Relaxed surfaces of DyCo2B2 (I4/mmm)

Miller indices refer to the conventional cell with roughly a = 3.5 Å, c = 9.4 Å. A slab's termination, or an adsorbate's site, needn't be the most stable one. Unless it was free, the lattice is the bulk crystal's, which may come from another functional.

A (001) slab (8 B, 8 Co and 4 Dy atoms), relaxed in RPBE:
20
Lattice="5.0486 0 0 0 5.0486 0 0 0 24.8273" pbc="T T F"
Dy 0 0 7.996
B 2.524 0 9.161
B 0 2.524 9.161
Co 1.285 1.285 10.055
Co 3.764 1.285 10.055
Co 1.285 3.764 10.055
Co 3.764 3.764 10.055
B 0 0 10.951
B 2.524 2.524 11.055
Dy 2.524 0 12.414
Dy 0 2.524 12.414
B 0 0 13.772
B 2.524 2.524 13.876
Co 1.239 1.239 14.772
Co 3.809 1.239 14.772
Co 1.239 3.809 14.772
Co 3.809 3.809 14.772
B 2.524 0 15.666
B 0 2.524 15.666
Dy 2.524 2.524 16.831

A (001) slab with N added as an adsorbate (8 B, 8 Co, 4 Dy and 1 N atoms), relaxed in RPBE with the first 11 atoms held:
21
Lattice="5.0486 0 0 0 5.0486 0 0 0 24.8273" pbc="T T F"
Dy 0 0 6.746
B 2.524 0 7.911
B 0 2.524 7.911
Co 1.285 1.285 8.805
Co 3.764 1.285 8.805
Co 1.285 3.764 8.805
Co 3.764 3.764 8.805
B 0 0 9.701
B 2.524 2.524 9.805
Dy 2.524 0 11.164
Dy 0 2.524 11.164
B 5.047 0 12.528
B 2.526 2.524 12.665
Co 1.24 1.251 13.482
Co 3.811 1.253 13.49
Co 1.24 3.798 13.482
Co 3.811 3.796 13.49
B 2.525 0 14.241
B 0.004 2.524 14.664
Dy 2.496 2.524 15.729
N 0.079 2.524 16.048

A (001) slab with C added as an adsorbate (8 B, 1 C, 8 Co and 4 Dy atoms), relaxed in RPBE with the first 11 atoms held:
21
Lattice="5.0486 0 0 0 5.0486 0 0 0 24.8273" pbc="T T F"
Dy 0 0 6.746
B 2.524 0 7.911
B 0 2.524 7.911
Co 1.285 1.285 8.805
Co 3.764 1.285 8.805
Co 1.285 3.764 8.805
Co 3.764 3.764 8.805
B 0 0 9.701
B 2.524 2.524 9.805
Dy 2.524 0 11.164
Dy 0 2.524 11.164
B 0 0.007 12.519
B 2.524 2.483 12.62
Co 1.258 3.8 13.455
Co 3.791 3.8 13.455
Co 1.23 1.244 13.56
Co 3.819 1.244 13.56
B 2.524 4.997 14.288
B 0 2.683 14.505
C 0 1.724 15.629
Dy 2.524 2.35 15.72

A (001) slab with C added as an adsorbate (8 B, 1 C, 8 Co and 4 Dy atoms), relaxed in RPBE with the first 11 atoms held:
21
Lattice="5.0486 0 0 0 5.0486 0 0 0 24.8273" pbc="T T F"
Dy 0 0 6.746
B 2.524 0 7.911
B 0 2.524 7.911
Co 1.285 1.285 8.805
Co 3.764 1.285 8.805
Co 1.285 3.764 8.805
Co 3.764 3.764 8.805
B 0 0 9.701
B 2.524 2.524 9.805
Dy 2.524 0 11.164
Dy 0 2.524 11.164
B 0 0.001 12.539
B 2.525 2.527 12.632
Co 1.245 1.254 13.482
Co 3.804 1.254 13.482
Co 1.243 3.796 13.485
Co 3.806 3.796 13.486
B 2.525 0.003 14.242
B 0.001 2.518 14.572
Dy 2.524 2.534 15.782
C 5.047 2.576 16.047

A (001) slab (12 B, 12 Co and 6 Dy atoms), relaxed in r2SCAN:
30
Lattice="4.9898 0 0 0 4.9898 0 0 0 29.3614" pbc="T T F"
Dy 0 0 7.992
B 2.495 0 9.145
B 0 2.495 9.152
Co 1.27 1.269 10.021
Co 3.72 1.269 10.021
Co 1.27 3.721 10.021
Co 3.72 3.721 10.021
B 0 0 10.898
B 2.495 2.495 10.982
Dy 2.495 0 12.352
Dy 0 2.495 12.351
B 0 0 13.76
B 2.495 2.495 13.775
Co 1.247 1.247 14.681
Co 3.743 1.247 14.681
Co 1.247 3.742 14.681
Co 3.743 3.742 14.681
B 2.495 0 15.587
B 0 2.495 15.601
Dy 0 0 17.01
Dy 2.495 2.495 17.01
B 2.495 0 18.38
B 0 2.495 18.464
Co 1.27 1.226 19.34
Co 3.72 1.226 19.34
Co 1.27 3.764 19.34
Co 3.72 3.764 19.34
B 0 0 20.209
B 2.495 2.495 20.216
Dy 0 2.495 21.37

A (001) slab (6 B, 6 Co and 3 Dy atoms), relaxed in r2SCAN with the first 5 atoms held:
15
Lattice="3.5283 0 0 0 3.5283 0 0 0 27.9256" pbc="T T F"
Dy 1.764 1.764 12.344
B 0 0 13.78
Co 1.764 0 14.681
Co 0 1.764 14.681
B 1.764 1.764 15.582
Dy 0 0 7.83
B 1.764 1.764 8.966
Co 1.764 0 9.99
Co 0 1.764 9.99
B 0 0 10.887
Dy 0 0 17.013
B 1.764 1.764 18.49
Co 1.764 0 19.345
Co 0 1.764 19.345
B 0 0 20.041

A (103) slab (12 B, 12 Co and 6 Dy atoms), relaxed in r2SCAN:
30
Lattice="3.5283 0 0 -1.7642 7.0608 0 0 0 28.1854" pbc="T T F"
Co 1.764 1.617 7.843
Dy 1.764 4.41 8.337
B 0 6.78 8.262
B 0 2.239 8.428
Co 0 0.249 8.854
Co 0 5.938 10.008
B 0 3.977 10.431
Dy 1.764 1.744 10.58
B 1.764 6.537 10.692
Co 1.764 4.611 11.152
Co 0 3.306 12.324
B 0 1.385 12.832
Dy 0 6.179 12.934
B 1.764 3.901 12.997
Co 1.764 1.991 13.504
Co 0 0.678 14.681
B 1.764 5.83 15.189
Dy 0 3.552 15.251
B 1.764 1.284 15.353
Co 0 6.424 15.861
Co 1.764 5.119 17.033
B 1.764 3.193 17.494
Dy 0 0.926 17.606
B 0 5.753 17.754
Co 0 3.792 18.177
Co 1.765 2.421 19.331
B 1.765 0.431 19.757
Dy 1.765 5.32 19.849
B 0 2.951 19.923
Co 0 1.053 20.343

A (105) slab (28 B, 28 Co and 14 Dy atoms), relaxed in r2SCAN:
70
Lattice="7.0566 0 0 -1.7642 9.9825 0 0 0 26.9037" pbc="T T F"
Dy 0 0.186 7.938
B 1.771 2.362 8.281
B 5.287 2.354 8.278
Co 1.776 4.268 8.282
Co 5.284 4.258 8.282
Co 0.001 2.705 8.927
B 0.004 4.738 8.919
Co 3.529 2.652 8.951
B 3.527 4.67 9.004
Dy 1.763 6.909 9.341
Dy 5.289 6.815 9.408
Co 1.777 1.065 9.734
Co 5.28 1.063 9.734
B -0.027 9.034 9.732
B 3.556 9.032 9.732
B 0.001 1.49 10.517
B 3.528 1.487 10.529
Co 1.764 9.51 10.514
Co 5.293 9.498 10.584
Dy 1.762 3.749 10.971
Dy 5.293 3.726 10.98
B 0.001 5.964 11.374
B 3.528 5.951 11.366
Co -0.007 7.955 11.389
Co 3.536 7.951 11.387
Co 1.765 6.397 12.191
Co 5.292 6.391 12.204
B 1.764 8.38 12.162
B 5.292 8.378 12.232
Dy 1.77 0.616 12.628
Dy 5.288 0.609 12.629
Co 0 4.839 13.025
Co 3.528 4.838 13.027
B 0 2.854 13.07
B 3.529 2.859 13.096
B 1.764 5.264 13.808
B 5.292 5.27 13.833
Co 1.765 3.286 13.877
Co 5.292 3.284 13.879
Dy 0.005 7.515 14.274
Dy 3.523 7.507 14.276
Co 0.001 1.733 14.7
Co 3.528 1.727 14.713
B 1.764 9.726 14.741
B 5.293 9.728 14.671
Co 1.757 0.173 15.516
Co 5.3 0.169 15.515
B 1.765 2.173 15.537
B 5.292 2.159 15.53
Dy -0.001 4.397 15.924
Dy 3.53 4.374 15.933
Co 5.292 8.608 16.319
B 1.765 6.637 16.375
B 5.292 6.633 16.387
Co 1.764 8.596 16.389
Co 0.012 7.06 17.17
Co 3.516 7.059 17.17
B -0.028 9.074 17.171
B 3.555 9.073 17.171
Dy 0.004 1.309 17.496
Dy 3.53 1.214 17.563
B 1.765 3.454 17.9
B 5.288 3.385 17.984
Co 5.292 5.419 17.976
Co 1.763 5.472 17.953
Co 0.009 3.865 18.622
Co 3.516 3.856 18.622
B 0.006 5.77 18.626
B 3.522 5.762 18.623
Dy 5.292 7.938 18.966

A (116) slab (16 B, 16 Co and 8 Dy atoms), relaxed in r2SCAN:
40
Lattice="4.9898 0 0 0 8.8241 0 0 0 24.7973" pbc="T T F"
B 0 3.432 7.837
Dy 0 0.429 7.92
Co 1.262 4.879 7.923
Co 3.728 4.879 7.923
B 0 6.337 8.14
B 2.495 1.066 8.945
Co 1.277 2.655 9.055
Co 3.713 2.655 9.055
Dy 2.495 7.056 9.124
B 2.495 4.246 9.285
B 0 7.76 10.242
Co 1.25 0.518 10.399
Co 3.74 0.518 10.399
B 0 2.043 10.441
Dy 0 4.901 10.42
B 2.495 5.683 11.619
Dy 2.495 2.821 11.742
Co 1.244 7.238 11.722
Co 3.746 7.238 11.722
B 2.495 8.762 11.833
B 0 3.616 12.965
Dy 0 0.733 13.055
Co 1.251 5.14 13.075
Co 3.738 5.14 13.075
B 0 6.694 13.178
B 2.495 1.51 14.356
Co 1.245 3.036 14.398
Co 3.745 3.036 14.398
Dy 2.495 7.477 14.377
B 2.495 4.618 14.556
B 0 8.131 15.512
Co 1.218 0.899 15.743
Co 3.772 0.899 15.743
Dy 0 5.321 15.674
B 0 2.488 15.853
B 2.495 6.04 16.657
Dy 2.495 3.124 16.877
Co 1.233 7.498 16.874
Co 3.756 7.498 16.874
B 2.495 0.122 16.961
